Relaxed surfaces of SiC (R3m)

Miller indices refer to the conventional cell with roughly a = 3.1 Å, c = 68.0 Å. A slab's termination, or an adsorbate's site, needn't be the most stable one. Unless it was free, the lattice is the bulk crystal's, which may come from another functional.

A (11-20) slab (63 C and 63 Si atoms), relaxed in r2SCAN:
126
Lattice="5.3312 0 0 1.7771 22.6682 0 0 0 22.9539" pbc="T T F"
C 5.343 1.857 6.842
C 5.329 6.901 6.832
C 5.341 11.94 6.832
C 5.33 16.979 6.832
C 1.747 4.353 6.925
C 3.59 9.394 6.926
C 1.749 14.433 6.926
C 3.594 19.477 6.927
C 5.339 22.031 6.859
Si 5.144 0.123 7.092
Si 1.59 2.619 7.105
Si 5.508 5.162 7.066
Si 3.75 7.662 7.11
Si 5.161 10.201 7.066
Si 1.588 12.701 7.111
Si 5.509 15.24 7.066
Si 3.754 17.742 7.11
Si 5.163 20.288 7.082
Si 2.659 0.008 8.339
Si 4.453 2.525 8.327
Si 0.887 7.561 8.326
Si 4.451 12.6 8.326
Si 6.219 17.637 8.326
C 2.689 1.884 8.388
C 4.437 4.409 8.375
Si 2.678 5.034 8.361
C 2.649 6.915 8.387
C 0.901 9.446 8.374
Si 2.66 10.073 8.362
C 2.689 11.954 8.387
C 4.438 14.485 8.374
Si 2.68 15.113 8.361
C 2.652 16.994 8.386
C 6.233 19.521 8.378
Si 2.658 20.151 8.363
C 2.676 22.029 8.377
Si 5.319 0.02 9.946
C 5.329 1.909 9.928
Si 1.78 2.535 9.948
C 1.796 4.429 9.94
Si 5.349 5.058 9.945
C 5.342 6.947 9.926
Si 3.559 7.573 9.948
C 3.542 9.468 9.94
Si 5.32 10.095 9.945
C 5.328 11.985 9.926
Si 1.78 12.612 9.948
C 1.797 14.507 9.94
Si 5.35 15.134 9.945
C 5.342 17.023 9.926
Si 3.559 17.65 9.948
C 3.54 19.544 9.941
Si 5.317 20.172 9.948
C 5.316 22.06 9.929
Si 2.667 0.011 11.477
C 2.675 1.898 11.477
Si 4.454 2.531 11.477
C 4.449 4.427 11.477
Si 2.671 5.048 11.477
C 2.663 6.937 11.477
Si 0.885 7.568 11.477
C 0.889 9.465 11.477
Si 2.667 10.086 11.477
C 2.675 11.975 11.477
Si 4.454 12.606 11.477
C 4.45 14.503 11.477
Si 2.672 15.124 11.477
C 2.664 17.012 11.477
Si 6.216 17.644 11.477
C 6.218 19.54 11.477
Si 2.664 20.164 11.477
C 2.664 22.054 11.477
Si 5.319 0.02 13.008
C 5.329 1.909 13.026
Si 1.78 2.535 13.006
C 1.796 4.429 13.014
Si 5.349 5.058 13.009
C 5.342 6.947 13.028
Si 3.559 7.573 13.006
C 3.542 9.468 13.014
Si 5.32 10.095 13.009
C 5.328 11.985 13.028
Si 1.78 12.612 13.006
C 1.797 14.507 13.014
Si 5.35 15.134 13.009
C 5.342 17.023 13.028
Si 3.559 17.65 13.006
C 3.54 19.544 13.012
Si 5.317 20.172 13.006
C 5.316 22.06 13.024
Si 2.659 0.008 14.615
C 2.689 1.884 14.566
Si 4.453 2.525 14.627
C 4.437 4.409 14.579
Si 2.678 5.034 14.593
C 2.649 6.915 14.567
Si 0.887 7.561 14.628
C 0.901 9.446 14.58
Si 2.66 10.073 14.592
C 2.689 11.954 14.567
Si 4.451 12.6 14.628
C 4.438 14.485 14.58
Si 2.68 15.113 14.593
C 2.652 16.994 14.568
Si 6.219 17.637 14.628
C 6.233 19.521 14.576
Si 2.658 20.151 14.59
C 2.676 22.029 14.577
Si 1.59 2.619 15.849
Si 3.75 7.662 15.843
Si 1.588 12.701 15.843
Si 3.754 17.742 15.844
Si 5.144 0.123 15.862
Si 5.508 5.162 15.888
Si 5.161 10.201 15.888
Si 5.509 15.24 15.888
Si 5.163 20.288 15.872
C 1.747 4.353 16.029
C 3.59 9.394 16.028
C 1.749 14.433 16.028
C 3.594 19.477 16.027
C 5.343 1.857 16.112
C 5.329 6.901 16.121
C 5.341 11.94 16.121
C 5.33 16.979 16.122
C 5.339 22.031 16.095

A (10-11) slab (36 C and 36 Si atoms), relaxed in r2SCAN with the first 28 atoms held:
72
Lattice="3.078 0 0 -1.539 22.6856 0 0 0 24.1525" pbc="T T F"
C 1.539 22.147 10.313
Si 1.539 20.259 10.387
C 1.539 17.112 10.51
Si 1.539 15.225 10.584
C 1.539 12.077 10.708
Si 1.539 10.19 10.782
C 1.539 7.043 10.905
Si 1.539 5.156 10.979
C 1.539 2.009 11.102
Si 1.539 0.122 11.176
C 0 14.636 11.497
Si 0 12.743 11.571
C 0 4.567 11.891
Si 0 2.674 11.965
C 1.539 19.705 12.187
Si 1.539 17.812 12.261
C 1.539 9.636 12.582
Si 1.539 7.743 12.656
C 0 22.251 12.976
Si 0 20.364 13.05
Si 0 15.329 13.248
C 0 17.216 13.174
Si 0 10.295 13.445
C 0 12.181 13.371
Si 0 5.26 13.642
C 0 7.147 13.569
Si 0 0.226 13.84
C 0 2.113 13.766
C 1.539 19.404 7.028
Si 1.539 17.693 7.133
C 1.539 9.356 7.396
Si 1.539 7.645 7.524
C 0 16.854 7.727
Si 0 20.178 7.656
C 0 21.996 7.793
Si 0 10.147 8.001
Si 0 15.024 8.049
C 0 6.805 8.12
C 0 11.991 8.093
Si 0 0.092 8.386
Si 0 4.97 8.44
C 0 1.941 8.495
C 1.539 14.479 8.844
Si 1.539 12.572 8.852
Si 1.539 2.517 9.247
C 1.539 4.424 9.238
C 0 19.587 9.544
Si 0 17.732 9.62
C 0 9.54 9.918
Si 0 7.676 10.01
Si 1.539 12.883 14.211
C 1.539 14.748 14.161
C 1.539 4.688 14.549
Si 1.539 2.828 14.605
C 0 19.764 14.847
Si 0 17.861 14.987
C 0 9.701 15.242
Si 0 7.798 15.375
Si 1.539 20.378 15.597
C 1.539 22.26 15.717
C 1.539 17.33 15.784
Si 1.539 10.313 15.986
Si 1.539 15.499 16.021
C 1.539 7.284 16.18
C 1.539 12.163 16.168
Si 1.539 5.457 16.413
Si 1.539 0.291 16.46
C 1.539 2.147 16.499
Si 0 13.047 16.696
C 0 14.762 16.691
Si 0 3.01 17.067
C 0 4.723 17.082

A (0001) slab (9 C and 9 Si atoms), relaxed in r2SCAN with the first 10 atoms held:
18
Lattice="3.078 0 0 -1.539 2.6656 0 0 0 34.4938" pbc="T T F"
C 0 1.777 11.898
Si 1.539 0.889 12.523
C 1.539 0.889 14.411
Si 0 0 15.042
C 0 0 16.937
Si 1.539 0.889 17.561
C 1.539 0.889 19.449
Si 0 1.777 20.08
C 0 1.777 21.975
Si 1.539 0.889 22.599
C 0 0 7.041
Si 1.539 0.889 7.407
C 1.539 0.889 9.398
Si 0 1.777 9.989
C 1.539 0.889 24.499
Si 0 0 25.114
C 0 0 27.034
Si 0 1.777 27.558

A (01-12) slab (36 C and 36 Si atoms), relaxed in r2SCAN with the first 30 atoms held:
72
Lattice="3.078 0 0 0 22.7377 0 0 0 24.0058" pbc="T T F"
C 0 1.483 9.96
Si 0 4.623 10.206
Si 1.539 17.25 10.305
C 0 6.506 10.354
C 1.539 19.139 10.453
Si 0 9.646 10.6
C 0 11.528 10.748
Si 1.539 2.043 10.895
C 1.539 3.931 11.043
Si 0 14.669 10.994
C 0 16.552 11.141
Si 0 19.692 11.388
C 0 21.575 11.535
Si 1.539 12.089 11.683
C 1.539 13.977 11.831
Si 0 6.996 12.175
C 0 8.885 12.323
Si 1.539 22.13 12.47
C 1.539 1.275 12.618
Si 1.539 4.415 12.864
C 1.539 6.297 13.011
Si 0 17.042 12.962
C 0 18.93 13.11
Si 1.539 9.438 13.258
C 1.539 11.32 13.405
Si 0 1.835 13.553
C 0 3.723 13.701
Si 1.539 14.461 13.651
C 1.539 16.343 13.799
Si 1.539 19.484 14.045
Si 0 7.524 7.058
C 0 9.236 7.129
Si 1.539 22.629 7.113
C 1.539 1.709 7.38
C 1.539 6.621 7.55
Si 1.539 4.787 7.693
Si 1.539 9.944 7.83
Si 0 17.515 7.842
C 0 19.231 7.935
C 1.539 11.762 8.141
Si 0 2.2 8.184
C 1.539 16.614 8.336
C 0 4.112 8.371
Si 1.539 14.752 8.439
Si 1.539 19.902 8.669
C 1.539 21.772 8.851
Si 0 12.243 8.97
C 0 14.134 9.179
Si 1.539 7.25 9.552
C 1.539 9.108 9.658
Si 0 22.339 9.787
C 1.539 21.362 14.2
Si 0 11.9 14.324
C 0 13.755 14.472
Si 1.539 6.727 14.874
C 1.539 8.622 14.952
Si 0 21.887 15.189
C 0 1.018 15.314
C 0 6.121 15.604
Si 0 4.262 15.658
Si 1.539 16.735 15.698
Si 0 9.105 15.787
C 1.539 18.633 15.813
Si 1.539 1.781 15.994
C 1.539 3.483 16.249
C 0 10.926 16.17
Si 0 14.233 16.413
C 0 16.049 16.362
Si 0 19.393 16.457
Si 1.539 11.73 16.8
C 0 21.101 16.839
C 1.539 13.431 16.991

A (11-23) slab (63 C and 63 Si atoms), relaxed in r2SCAN with the first 46 atoms held:
126
Lattice="5.3312 0 0 -0.8885 22.7204 0 0 0 24.3402" pbc="T T F"
C 4.443 4.108 10.272
Si 2.666 4.731 10.315
C 2.666 6.615 10.442
Si 0.889 7.245 10.485
C 0.889 9.135 10.614
Si 2.666 9.758 10.656
C 2.666 11.641 10.784
Si 4.443 12.272 10.827
C 4.443 14.162 10.955
Si 2.666 14.784 10.997
C 2.666 16.668 11.125
Si 0.889 17.298 11.168
C 0.889 19.188 11.296
Si 2.666 19.811 11.338
C 2.666 21.696 11.466
Si 4.443 22.32 11.509
C 0 1.485 11.637
Si 1.777 2.114 11.679
C 1.777 4.004 11.808
Si 0 4.627 11.85
C 0 6.511 11.978
Si 3.554 7.141 12.021
C 3.554 9.031 12.149
Si 0 9.653 12.191
C 0 11.537 12.319
Si 1.777 12.167 12.362
C 1.777 14.057 12.49
Si 0 14.68 12.533
C 0 16.564 12.66
Si 3.554 17.194 12.703
C 3.554 19.084 12.832
Si 0 19.707 12.874
C 0 21.592 13.002
Si 1.777 22.216 13.044
C 2.666 1.38 13.172
Si 4.443 2.01 13.215
C 4.443 3.9 13.343
Si 2.666 4.522 13.385
C 2.666 6.406 13.513
Si 0.889 7.036 13.556
C 0.889 8.926 13.684
Si 2.666 9.549 13.727
C 2.666 11.433 13.855
Si 4.443 12.063 13.897
C 4.443 13.953 14.026
Si 2.666 14.576 14.068
C 0.032 21.965 6.887
C 2.682 1.751 6.986
Si 2.487 -0.002 7.139
Si 4.257 2.497 7.302
C 4.405 4.24 7.257
C 2.657 6.783 7.343
Si 2.833 5.033 7.453
C 0.925 9.265 7.599
Si 1.078 7.523 7.668
C 2.673 11.809 7.684
Si 2.497 10.056 7.797
C 4.403 14.295 7.938
Si 4.25 12.55 8.008
C 2.652 16.843 8.026
Si 2.831 15.084 8.138
Si 1.071 17.576 8.348
C 0.926 19.336 8.284
C 2.696 21.869 8.372
Si -0.856 22.487 8.377
C 0.013 1.66 8.536
Si 1.779 2.306 8.518
Si 2.515 20.075 8.486
C 1.758 4.185 8.701
Si 0 4.815 8.741
C -0.023 6.691 8.889
Si 3.544 7.335 8.882
C 3.571 9.216 9.048
Si -0.001 9.842 9.082
C 0.022 11.72 9.229
Si 1.787 12.361 9.223
C 1.758 14.245 9.388
Si -0.003 14.868 9.423
C -0.028 16.75 9.567
Si 3.54 17.389 9.569
C 3.581 19.28 9.733
Si 0.008 19.927 9.787
C -0.004 21.793 9.93
Si 1.759 22.441 10.005
C 2.656 1.594 10.079
Si 4.439 2.218 10.15
C 2.677 16.47 14.213
Si 0.892 17.102 14.233
C 0.865 18.972 14.349
Si 2.637 19.605 14.374
C 2.67 21.463 14.501
Si 4.429 22.1 14.609
C 0.026 1.253 14.715
Si 1.805 1.842 14.847
C 1.769 3.746 14.91
Si 0.008 4.379 14.962
C -0.018 6.265 15.06
Si 3.549 6.905 15.16
C 3.573 8.793 15.244
Si -0.001 9.422 15.301
C 0.02 11.303 15.404
Si 1.782 11.945 15.503
C 1.753 13.834 15.587
Si -0.003 14.476 15.646
C -0.019 16.366 15.759
Si 3.542 17.011 15.868
C 3.532 18.905 15.92
Si -0.057 19.546 15.979
C 0.018 21.354 15.969
Si 4.262 1.881 16.068
Si 1.717 21.966 16.095
C 2.712 1.056 16.271
C 4.409 3.609 16.349
Si 2.84 4.423 16.259
Si 1.083 6.926 16.383
C 2.66 6.146 16.603
Si 2.498 9.461 16.598
C 0.928 8.644 16.685
Si 4.247 11.971 16.725
C 2.673 11.182 16.944
Si 2.824 14.515 16.94
C 4.392 13.689 17.022
Si 1.1 17.055 17.071
Si 2.4 19.784 17.119
C 2.652 16.232 17.298
C 0.939 18.785 17.333

A (01-12) slab (72 C and 72 Si atoms), relaxed in r2SCAN with the first 60 atoms held:
144
Lattice="6.1559 0 0 0 22.7377 0 0 0 24.0058" pbc="T T F"
C 0 1.483 9.96
C 3.078 1.483 9.96
Si 0 4.623 10.206
Si 3.078 4.623 10.206
Si 1.539 17.25 10.305
Si 4.617 17.25 10.305
C 0 6.506 10.354
C 3.078 6.506 10.354
C 1.539 19.139 10.453
C 4.617 19.139 10.453
Si 0 9.646 10.6
Si 3.078 9.646 10.6
C 0 11.528 10.748
C 3.078 11.528 10.748
Si 1.539 2.043 10.895
Si 4.617 2.043 10.895
C 1.539 3.931 11.043
C 4.617 3.931 11.043
Si 0 14.669 10.994
Si 3.078 14.669 10.994
C 0 16.552 11.141
C 3.078 16.552 11.141
Si 0 19.692 11.388
Si 3.078 19.692 11.388
C 0 21.575 11.535
C 3.078 21.575 11.535
Si 1.539 12.089 11.683
Si 4.617 12.089 11.683
C 1.539 13.977 11.831
C 4.617 13.977 11.831
Si 0 6.996 12.175
Si 3.078 6.996 12.175
C 0 8.885 12.323
C 3.078 8.885 12.323
Si 1.539 22.13 12.47
Si 4.617 22.13 12.47
C 1.539 1.275 12.618
C 4.617 1.275 12.618
Si 1.539 4.415 12.864
Si 4.617 4.415 12.864
C 1.539 6.297 13.011
C 4.617 6.297 13.011
Si 0 17.042 12.962
Si 3.078 17.042 12.962
C 0 18.93 13.11
C 3.078 18.93 13.11
Si 1.539 9.438 13.258
Si 4.617 9.438 13.258
C 1.539 11.32 13.405
C 4.617 11.32 13.405
Si 0 1.835 13.553
Si 3.078 1.835 13.553
C 0 3.723 13.701
C 3.078 3.723 13.701
Si 1.539 14.461 13.651
Si 4.617 14.461 13.651
C 1.539 16.343 13.799
C 4.617 16.343 13.799
Si 1.539 19.484 14.045
Si 4.617 19.484 14.045
Si 0.012 7.546 7.075
Si 3.06 7.548 7.072
C 3.076 9.261 7.12
C 6.155 9.259 7.12
Si 1.203 22.671 7.233
C 4.593 1.701 7.327
Si 5.029 22.733 7.349
C 1.53 1.697 7.397
Si 1.536 4.765 7.512
C 1.537 6.648 7.596
C 4.612 6.66 7.56
Si 4.61 4.863 7.811
Si 1.538 9.954 7.83
Si 4.616 9.955 7.823
Si 3.079 17.504 7.848
Si 0.003 17.507 7.85
C 0.005 19.227 7.919
C 3.082 19.224 7.913
C 1.539 11.776 8.149
C 4.617 11.775 8.146
Si 3.081 2.195 8.186
Si 6.134 2.24 8.163
C 1.54 16.605 8.332
C 4.62 16.607 8.334
C 3.071 4.114 8.357
C 6.155 4.136 8.365
Si 1.539 14.728 8.419
Si 4.618 14.732 8.425
Si 1.548 19.874 8.669
Si 4.619 19.866 8.67
C 1.555 21.741 8.862
C 4.604 21.736 8.858
Si 3.079 12.252 8.98
Si 6.155 12.252 8.98
C 0 14.138 9.186
C 3.079 14.138 9.185
Si 1.538 7.247 9.533
Si 4.617 7.261 9.565
C 1.539 9.114 9.662
C 4.617 9.117 9.658
Si 0.013 22.34 9.811
Si 3.078 22.34 9.787
C 1.538 21.366 14.128
Si 0 11.909 14.325
Si 3.078 11.909 14.325
C 4.617 21.355 14.302
C 3.079 13.764 14.482
C 6.155 13.764 14.482
Si 1.539 6.733 14.876
Si 4.617 6.735 14.875
C 1.539 8.629 14.955
C 4.617 8.631 14.956
Si 0.071 21.899 15.179
Si 3.005 21.899 15.178
C 0.006 1.015 15.345
C 3.072 1.015 15.345
Si 3.079 4.284 15.646
Si 6.155 4.284 15.646
C 3.079 6.134 15.612
C 6.155 6.134 15.611
Si 1.539 16.681 15.67
Si 4.617 16.771 15.716
C 1.538 18.515 15.713
Si 0.001 9.122 15.785
Si 3.077 9.123 15.785
C 4.617 18.748 15.837
Si 1.539 1.81 16.014
Si 4.617 1.795 16.005
C 1.539 3.506 16.246
C 4.617 3.493 16.239
C 0.001 10.941 16.173
C 3.077 10.941 16.174
Si 3.087 14.261 16.432
Si 6.147 14.261 16.432
C 3.085 16.085 16.395
C 6.149 16.085 16.394
Si 0.096 19.239 16.554
Si 2.982 19.24 16.551
C 0.824 20.937 16.65
C 2.253 20.938 16.651
Si 4.617 11.743 16.805
Si 1.539 11.752 16.806
C 4.617 13.442 17.008
C 1.539 13.455 16.993
